Relaxed structures: KNa2AsO4

In KNa2AsO4, every As atom was replaced by P, Sb or Bi. Each began in the structure of KNa2AsO4, and the atoms and the lattice relaxed within its symmetry.

KNa2AsO4 (I-42m), relaxed in LDA (GPAW):
{"group": "I-42m", "cell": {"a": 5.667, "c": 7.059}, "sites": [["As", "2b", 0, 0, 0.5], ["K", "2a", 0, 0, 0], ["Na", "4d", 0, 0.5, 0.25], ["O", "8i", 0.1767, 0.1767, 0.3643]]}

KNa2AsO4 (I-42m), relaxed in LAK (VASP):
{"group": "I-42m", "cell": {"a": 5.714, "c": 7.24}, "sites": [["As", "2b", 0, 0, 0.5], ["K", "2a", 0, 0, 0], ["Na", "4d", 0, 0.5, 0.25], ["O", "8i", 0.1751, 0.1751, 0.3667]]}

KNa2AsO4 (I-42m), relaxed in PBEsol+D3(BJ) (SIESTA):
{"group": "I-42m", "cell": {"a": 5.747, "c": 6.926}, "sites": [["As", "2b", 0, 0, 0.5], ["K", "2a", 0, 0, 0], ["Na", "4d", 0, 0.5, 0.25], ["O", "8i", 0.1773, 0.1773, 0.3609]]}

KNa2PO4 (I-42m), relaxed in LAK (VASP):
{"group": "I-42m", "cell": {"a": 5.545, "c": 7.078}, "sites": [["K", "2a", 0, 0, 0], ["Na", "4d", 0, 0.5, 0.25], ["O", "8i", 0.1626, 0.1626, 0.3755], ["P", "2b", 0, 0, 0.5]]}

KNa2PO4 (I-42m), relaxed in HSE06 (VASP):
{"group": "I-42m", "cell": {"a": 5.575, "c": 7.263}, "sites": [["K", "2a", 0, 0, 0], ["Na", "4d", 0, 0.5, 0.25], ["O", "8i", 0.1611, 0.1611, 0.3789], ["P", "2b", 0, 0, 0.5]]}

KNa2PO4 (I-42m), relaxed in PBEsol+D3(BJ) (SIESTA):
{"group": "I-42m", "cell": {"a": 5.572, "c": 6.816}, "sites": [["K", "2a", 0, 0, 0], ["Na", "4d", 0, 0.5, 0.25], ["O", "8i", 0.1644, 0.1644, 0.3706], ["P", "2b", 0, 0, 0.5]]}

KNa2SbO4 (I-42m), relaxed in PBEsol (VASP):
{"group": "I-42m", "cell": {"a": 5.893, "c": 7.539}, "sites": [["K", "2a", 0, 0, 0], ["Na", "4d", 0, 0.5, 0.25], ["O", "8i", 0.1902, 0.1902, 0.3601], ["Sb", "2b", 0, 0, 0.5]]}

KNa2SbO4 (I-42m), relaxed in LDA (GPAW):
{"group": "I-42m", "cell": {"a": 5.794, "c": 7.236}, "sites": [["K", "2a", 0, 0, 0], ["Na", "4d", 0, 0.5, 0.25], ["O", "8i", 0.1903, 0.1903, 0.3576], ["Sb", "2b", 0, 0, 0.5]]}

KNa2SbO4 (I-42m), relaxed in LAK (VASP):
{"group": "I-42m", "cell": {"a": 5.863, "c": 7.475}, "sites": [["K", "2a", 0, 0, 0], ["Na", "4d", 0, 0.5, 0.25], ["O", "8i", 0.1899, 0.1899, 0.3586], ["Sb", "2b", 0, 0, 0.5]]}

KNa2SbO4 (I-42m), relaxed in HSE06 (VASP):
{"group": "I-42m", "cell": {"a": 5.876, "c": 7.721}, "sites": [["K", "2a", 0, 0, 0], ["Na", "4d", 0, 0.5, 0.25], ["O", "8i", 0.1882, 0.1882, 0.3636], ["Sb", "2b", 0, 0, 0.5]]}

KNa2SbO4 (I-42m), relaxed in PBEsol+D3(BJ) (SIESTA):
{"group": "I-42m", "cell": {"a": 5.892, "c": 7.111}, "sites": [["K", "2a", 0, 0, 0], ["Na", "4d", 0, 0.5, 0.25], ["O", "8i", 0.1927, 0.1927, 0.3517], ["Sb", "2b", 0, 0, 0.5]]}

KNa2BiO4 (I-42m), relaxed in PBEsol (VASP):
{"group": "I-42m", "cell": {"a": 5.987, "c": 7.587}, "sites": [["Bi", "2b", 0, 0, 0.5], ["K", "2a", 0, 0, 0], ["Na", "4d", 0, 0.5, 0.25], ["O", "8i", 0.1989, 0.1989, 0.3542]]}

KNa2BiO4 (I-42m), relaxed in LAK (VASP):
{"group": "I-42m", "cell": {"a": 5.979, "c": 7.516}, "sites": [["Bi", "2b", 0, 0, 0.5], ["K", "2a", 0, 0, 0], ["Na", "4d", 0, 0.5, 0.25], ["O", "8i", 0.1996, 0.1996, 0.3512]]}

KNa2BiO4 (I-42m), relaxed in HSE06 (VASP):
{"group": "I-42m", "cell": {"a": 5.966, "c": 7.795}, "sites": [["Bi", "2b", 0, 0, 0.5], ["K", "2a", 0, 0, 0], ["Na", "4d", 0, 0.5, 0.25], ["O", "8i", 0.1965, 0.1965, 0.3584]]}

KNa2BiO4 (I-42m), relaxed in PBEsol+D3(BJ) (SIESTA):
{"group": "I-42m", "cell": {"a": 5.987, "c": 7.143}, "sites": [["Bi", "2b", 0, 0, 0.5], ["K", "2a", 0, 0, 0], ["Na", "4d", 0, 0.5, 0.25], ["O", "8i", 0.2022, 0.2022, 0.344]]}

KNa2PO4 (I-42m), held on the lattice of KNa2AsO4, relaxed in r2SCAN (VASP):
{"group": "I-42m", "cell": {"a": 5.728, "c": 7.251}, "sites": [["K", "2a", 0, 0, 0], ["Na", "4d", 0, 0.5, 0.25], ["O", "8i", 0.1577, 0.1577, 0.3776], ["P", "2b", 0, 0, 0.5]]}

KNa2PO4 (I-42m), held on the lattice of KNa2AsO4, relaxed in PBEsol (VASP):
{"group": "I-42m", "cell": {"a": 5.745, "c": 7.313}, "sites": [["K", "2a", 0, 0, 0], ["Na", "4d", 0, 0.5, 0.25], ["O", "8i", 0.1584, 0.1584, 0.3779], ["P", "2b", 0, 0, 0.5]]}

KNa2PO4 (I-42m), held on the lattice of KNa2AsO4, relaxed in LAK (VASP):
{"group": "I-42m", "cell": {"a": 5.714, "c": 7.241}, "sites": [["K", "2a", 0, 0, 0], ["Na", "4d", 0, 0.5, 0.25], ["O", "8i", 0.1583, 0.1583, 0.3772], ["P", "2b", 0, 0, 0.5]]}

KNa2PO4 (I-42m), held on the lattice of KNa2AsO4, relaxed in HSE06 (VASP):
{"group": "I-42m", "cell": {"a": 5.725, "c": 7.451}, "sites": [["K", "2a", 0, 0, 0], ["Na", "4d", 0, 0.5, 0.25], ["O", "8i", 0.1573, 0.1573, 0.3811], ["P", "2b", 0, 0, 0.5]]}

KNa2PO4 (I-42m), held on the lattice of KNa2AsO4, relaxed in PBEsol+D3(BJ) (SIESTA):
{"group": "I-42m", "cell": {"a": 5.747, "c": 6.926}, "sites": [["K", "2a", 0, 0, 0], ["Na", "4d", 0, 0.5, 0.25], ["O", "8i", 0.1599, 0.1599, 0.3712], ["P", "2b", 0, 0, 0.5]]}
